Relaxed crystal structures

Hf2Cu2Ga3 (Cmmm), relaxed in r2SCAN:
{"group": "Cmmm", "cell": {"a": 4.044, "b": 27.113, "c": 4.037}, "sites": [["Hf", "4j", 0, 0.071, 0.5], ["Hf", "4i", 0, 0.2908, 0], ["Cu", "4i", 0, 0.1409, 0], ["Cu", "4j", 0, 0.3569, 0.5], ["Ga", "2a", 0, 0, 0], ["Ga", "2c", 0.5, 0, 0.5], ["Ga", "4i", 0, 0.4145, 0], ["Ga", "4j", 0, 0.2045, 0.5]]}

Lu2Cu2Ga3 (Cmmm), relaxed in r2SCAN:
{"group": "Cmmm", "cell": {"a": 4.265, "b": 27.404, "c": 4.152}, "sites": [["Lu", "4j", 0, 0.0725, 0.5], ["Lu", "4i", 0, 0.2934, 0], ["Cu", "4i", 0, 0.1415, 0], ["Cu", "4j", 0, 0.3601, 0.5], ["Ga", "2a", 0, 0, 0], ["Ga", "2c", 0.5, 0, 0.5], ["Ga", "4i", 0, 0.4145, 0], ["Ga", "4j", 0, 0.196, 0.5]]}
